Relaxed crystal structures

CaZr2N3 (P-3m1), relaxed in r2SCAN:
{"group": "P-3m1", "cell": {"a": 3.28, "c": 8.25}, "sites": [["Ca", "1a", 0, 0, 0], ["Zr", "2d", "1/3", "2/3", 0.6635], ["N", "2d", "1/3", "2/3", 0.1931], ["N", "1b", 0, 0, 0.5]]}

CaZr2N3 (P-3m1), relaxed in PBEsol:
{"group": "P-3m1", "cell": {"a": 3.256, "c": 8.188}, "sites": [["Ca", "1a", 0, 0, 0], ["Zr", "2d", "1/3", "2/3", 0.6632], ["N", "2d", "1/3", "2/3", 0.1926], ["N", "1b", 0, 0, 0.5]]}

Li4MgZr15N20 (P4/m), relaxed in r2SCAN:
{"group": "P4/m", "cell": {"a": 10.1, "c": 4.511}, "sites": [["Mg", "1a", 0, 0, 0], ["Li", "4j", 0.4, 0.7992, 0], ["Zr", "4j", 0.3043, 0.1016, 0], ["Zr", "1c", 0.5, 0.5, 0], ["Zr", "4k", 0.204, 0.8974, 0.5], ["Zr", "2f", 0, 0.5, 0.5], ["Zr", "4k", 0.5982, 0.6995, 0.5], ["N", "4j", 0.1959, 0.9022, 0], ["N", "2e", 0, 0.5, 0], ["N", "4j", 0.5996, 0.7008, 0], ["N", "1b", 0, 0, 0.5], ["N", "4k", 0.3986, 0.8008, 0.5], ["N", "4k", 0.3004, 0.1002, 0.5], ["N", "1d", 0.5, 0.5, 0.5]]}

Li4MgZr15N20 (I4/m), relaxed in r2SCAN:
{"group": "I4/m", "cell": {"a": 10.097, "c": 9.082}, "sites": [["Mg", "2a", 0, 0, 0], ["Li", "8h", 0.3993, 0.801, 0], ["Zr", "8h", 0.3012, 0.1002, 0], ["Zr", "2b", 0, 0, 0.5], ["Zr", "16i", 0.2006, 0.8998, 0.2531], ["Zr", "4d", 0, 0.5, 0.25], ["N", "8h", 0.1956, 0.902, 0], ["N", "4c", 0, 0.5, 0], ["N", "8h", 0.601, 0.7002, 0], ["N", "4e", 0, 0, 0.2532], ["N", "16i", 0.4003, 0.8002, 0.2566]]}

Li4MgZr15N20 (Pm), relaxed in r2SCAN:
{"group": "Pm", "cell": {"a": 7.207, "b": 9.012, "c": 7.169, "beta": 89.82}, "sites": [["Li", "1a", 0.0012, 0, 0.0054], ["Mg", "1a", 0.2048, 0, 0.3954], ["Zr", "1a", 0.5969, 0, 0.2083], ["Zr", "1a", 0.8022, 0, 0.6015], ["Zr", "1a", 0.3977, 0, 0.7803], ["N", "1a", 0.5077, 0, 0.5002], ["N", "1a", 0.3088, 0, 0.0998], ["N", "1a", 0.8891, 0, 0.3039], ["N", "1a", 0.6909, 0, 0.8944], ["N", "1a", 0.1042, 0, 0.6853], ["Li", "1b", 0, 0.5, 0], ["Zr", "1b", 0.2071, 0.5, 0.3952], ["Zr", "1b", 0.6028, 0.5, 0.2014], ["Zr", "1b", 0.7968, 0.5, 0.602], ["Zr", "1b", 0.3961, 0.5, 0.7917], ["N", "1b", 0.4993, 0.5, 0.4984], ["N", "1b", 0.3075, 0.5, 0.1004], ["N", "1b", 0.8969, 0.5, 0.3034], ["N", "1b", 0.692, 0.5, 0.8974], ["N", "1b", 0.1012, 0.5, 0.6884], ["Li", "2c", 0.4981, 0.247, 0.4944], ["Zr", "2c", 0.7037, 0.2491, 0.8941], ["Zr", "2c", 0.104, 0.2479, 0.702], ["Zr", "2c", 0.2917, 0.2451, 0.1026], ["Zr", "2c", 0.8975, 0.2478, 0.2947], ["N", "2c", 0.0001, 0.2485, -0.0025], ["N", "2c", 0.8084, 0.2499, 0.5998], ["N", "2c", 0.398, 0.2494, 0.8068], ["N", "2c", 0.1886, 0.2528, 0.3924], ["N", "2c", 0.6008, 0.2493, 0.1924]]}
